Relaxed crystal structures

TlAu3Se2 (P-3m1), relaxed in r2SCAN+rVV10:
{"group": "P-3m1", "cell": {"a": 5.872, "c": 5.247}, "sites": [["Tl", "1b", 0, 0, 0.5], ["Au", "3e", 0.5, 0, 0], ["Se", "2d", "1/3", "2/3", 0.3441]]}

TlAuSe2 (P4/mbm), relaxed in r2SCAN+rVV10:
{"group": "P4/mbm", "cell": {"a": 7.635, "c": 3.654}, "sites": [["Tl", "2a", 0, 0, 0], ["Au", "2d", 0, 0.5, 0], ["Se", "4h", 0.1563, 0.6563, 0.5]]}

TlInSe2 (I-4m2), relaxed in r2SCAN+rVV10:
{"group": "I-4m2", "cell": {"a": 4.009, "c": 14.277}, "sites": [["Tl", "2a", 0, 0, 0], ["In", "2c", 0, 0.5, 0.25], ["Se", "4e", 0, 0, 0.3661]]}

TlAg5Se3 (P4/nbm), relaxed in r2SCAN+rVV10:
{"group": "P4/nbm", "origin": 2, "cell": {"a": 5.855, "c": 11.258}, "sites": [["Tl", "2c", 0.75, 0.25, 0], ["Ag", "2b", 0.25, 0.25, 0.5], ["Ag", "8m", 0.0593, -0.0593, 0.3043], ["Se", "2d", 0.75, 0.25, 0.5], ["Se", "4g", 0.25, 0.25, 0.1618]]}

TlTaSe3 (P63mc), relaxed in r2SCAN+rVV10:
{"group": "P6_3mc", "cell": {"a": 7.16, "c": 6.044}, "sites": [["Tl", "2b", "1/3", "2/3", 0.76], ["Ta", "2a", 0, 0, 0.0471], ["Se", "6c", 0.1691, -0.1691, 0.262]]}

TlTaSe3 (Cmc21), relaxed in r2SCAN+rVV10:
{"group": "Cmc2_1", "cell": {"a": 7.18, "b": 12.291, "c": 6.058}, "sites": [["Tl", "4a", 0, 0.3444, 0.75], ["Ta", "4a", 0, 0.0269, -0.0184], ["Se", "4a", 0, 0.1654, 0.2788], ["Se", "8b", 0.2506, -0.0882, 0.2396]]}

TlLaSe4 (P4/nbm), relaxed in r2SCAN+rVV10:
{"group": "P4/nbm", "origin": 2, "cell": {"a": 6.41, "c": 8.276}, "sites": [["La", "2a", 0.25, 0.25, 0], ["Tl", "2b", 0.25, 0.25, 0.5], ["Se", "8m", 0.1183, -0.1183, 0.2216]]}

Tl2Cd3Se4 (Ibam), relaxed in r2SCAN+rVV10:
{"group": "Ibam", "cell": {"a": 6.272, "b": 11.492, "c": 14.133}, "sites": [["Tl", "8j", 0.2283, 0.1237, 0], ["Cd", "4b", 0.5, 0, 0.25], ["Cd", "8g", 0, 0.2128, 0.25], ["Se", "16k", 0.2221, 0.368, 0.1314]]}

TlAg5Se3 (P4/mbm), relaxed in r2SCAN+rVV10:
{"group": "P4/mbm", "cell": {"a": 5.846, "c": 11.291}, "sites": [["Tl", "2d", 0, 0.5, 0], ["Ag", "2b", 0, 0, 0.5], ["Ag", "8k", 0.1935, 0.6935, 0.3039], ["Se", "2c", 0, 0.5, 0.5], ["Se", "4e", 0, 0, 0.1611]]}

CsTlY2Se4 (P2/m), relaxed in r2SCAN+rVV10:
{"group": "P2/m", "cell": {"a": 7.231, "b": 4.178, "c": 8.402, "beta": 106.74}, "sites": [["Tl", "1a", 0, 0, 0], ["Cs", "1e", 0.5, 0.5, 0], ["Y", "1g", 0.5, 0, 0.5], ["Y", "1f", 0, 0.5, 0.5], ["Se", "2m", 0.228, 0, 0.6925], ["Se", "2n", 0.7364, 0.5, 0.6977]]}

TlInSe2 (I4/mcm), relaxed in PBEsol:
{"group": "I4/mcm", "cell": {"a": 7.986, "c": 6.812}, "sites": [["Tl", "4a", 0, 0, 0.25], ["In", "4b", 0, 0.5, 0.25], ["Se", "8h", 0.1763, 0.6763, 0]]}

TlIn3Se4 (P4/nbm), relaxed in PBEsol:
{"group": "P4/nbm", "origin": 2, "cell": {"a": 7.959, "c": 6.775}, "sites": [["Tl", "2a", 0.25, 0.25, 0], ["In", "2b", 0.25, 0.25, 0.5], ["In", "2c", 0.75, 0.25, 0], ["In", "2d", 0.75, 0.25, 0.5], ["Se", "8m", 0.0725, -0.0725, 0.2511]]}
